Relaxed structures from a DFT study of the aqueous cleavage of the Si-H bond of Si(SiH3)(NH2)(OH)-H (a cluster model of silicon with nitrogen) by HF2⁻; 3 further explicit waters

They can include metastable forms and fragments. Learned potentials proposed many of the starting structures.

The reactants' complex (2 F, 14 H, 1 N, 4 O and 2 Si atoms, charge -1, singlet), relaxed in B3LYP-D4 in a continuum of water:
23
pbc="F F F"
N 0.554 1.195 -0.457
Si -0.13 0.854 1.207
O -0.107 -0.764 1.389
Si -2.27 1.821 1.307
H 0.837 1.464 2.145
F 2.709 -0.196 -0.829
F -0.962 -2.106 -0.482
O 2.701 -1.465 1.488
O -1.425 -0.103 -2.093
O 1.376 -2.284 -1.84
H 0.73 2.193 -0.628
H -0.115 0.866 -1.189
H -0.494 -1.363 0.634
H -2.191 3.262 0.953
H -3.187 1.132 0.363
H -2.798 1.686 2.689
H 0.526 -2.259 -1.344
H 2.806 -1.001 0.617
H 1.738 -1.405 1.637
H -2.316 0.242 -1.933
H 1.481 0.661 -0.621
H 1.888 -1.515 -1.49
H -1.351 -0.915 -1.521

The products' complex (2 F, 14 H, 1 N, 4 O and 2 Si atoms, charge -1, singlet), relaxed in B3LYP-D4 in a continuum of water:
23
pbc="F F F"
N -0.462 -1.376 -0.073
Si 0.585 -0.048 0.937
O -0.854 0.802 1.121
Si 1.26 -1.584 2.589
H 0.177 2.873 -1.115
F 1.483 1.185 1.771
F -1.78 -0.604 -2.393
O -2.776 1.284 -0.908
O 0.569 0.232 -3.126
O 1.515 0.132 -0.452
H 0.127 -2.159 -0.375
H -1.2 -1.784 0.509
H 0.479 3.552 -0.954
H 0.732 -2.967 2.405
H 2.747 -1.683 2.621
H 0.824 -1.123 3.937
H -2.162 1.189 -0.153
H -2.451 0.582 -1.537
H 0.989 0.227 -2.243
H -0.936 -1.021 -0.936
H -0.356 -0.079 -2.925
H -0.755 1.611 1.645
H 2.244 0.762 -0.346

An intermediate (2 F, 14 H, 1 N, 4 O and 2 Si atoms, charge -1, singlet), relaxed in B3LYP-D4 in a continuum of water:
23
pbc="F F F"
N 0.804 -1.941 -1.811
Si -0.49 -0.364 -1.52
O -0.743 -1.014 -0.008
Si 1.247 1.204 -1.796
H -1.231 -0.928 -2.677
F -1.91 0.172 1.944
F -1.644 0.934 -1.354
O -1.968 2.568 0.897
O 0.058 0.142 3.613
O 1.459 -1.364 1.69
H 1.193 -1.95 -2.76
H 1.599 -1.959 -1.164
H -1.266 -0.501 0.68
H 2.607 0.602 -1.89
H 1.254 2.149 -0.644
H 1.041 2.019 -3.027
H -1.837 2.27 -0.021
H -1.971 1.7 1.383
H -0.725 0.194 2.99
H 0.381 1.052 3.691
H 0.31 -2.832 -1.69
H 1.102 -0.837 2.439
H 0.73 -1.316 1.033

An intermediate (2 F, 14 H, 1 N, 4 O and 2 Si atoms, charge -1, singlet), relaxed in B3LYP-D4 in a continuum of water:
23
pbc="F F F"
N -0.179 0.821 -1.066
Si 1.014 -0.01 -0.053
O 0.895 1.179 1.285
Si 3.32 0.309 -0.437
H 0.517 -1.052 0.885
F 1.089 -1.335 -1.317
F -2.992 -2.031 0.057
O -1.509 1.127 2.479
O -2.564 0.298 0.122
O -0.984 -3.074 -1.551
H -1.706 0.47 -0.401
H -0.171 0.571 -2.055
H 1.206 2.075 1.082
H 3.842 1.61 0.082
H 3.685 0.257 -1.884
H 4.137 -0.751 0.229
H -0.192 1.839 -0.984
H -1.689 -2.716 -0.975
H -1.761 2.028 2.733
H -2.799 -0.975 0.105
H -2.325 0.589 1.042
H -0.597 1.212 2.079
H -0.239 -2.441 -1.458

An intermediate (2 F, 14 H, 1 N, 4 O and 2 Si atoms, charge -1, singlet), relaxed in B3LYP-D4 in a continuum of water:
23
pbc="F F F"
N 0.923 2.131 0.708
Si 0.535 0.367 -0.226
O -1.096 0.994 -0.569
Si 0.228 -1.812 -1.207
H 1.169 0.99 -1.458
F -0.042 -0.159 1.342
F 3.926 1.486 0.409
O -2.303 -1.65 1.829
O -3.34 -0.451 -0.482
O 2.236 -0.151 0.325
H 1.924 2.355 0.717
H 0.602 2.142 1.68
H -1.449 -1.18 1.747
H -1.091 -2.085 -1.876
H 1.227 -2.082 -2.299
H 0.399 -2.987 -0.284
H -2.798 -1.318 1.046
H -1.109 1.484 -1.403
H 2.226 -0.661 1.149
H 0.445 2.899 0.229
H -2.493 0.078 -0.548
H 3.165 0.705 0.377
H -3.283 -1.094 -1.204
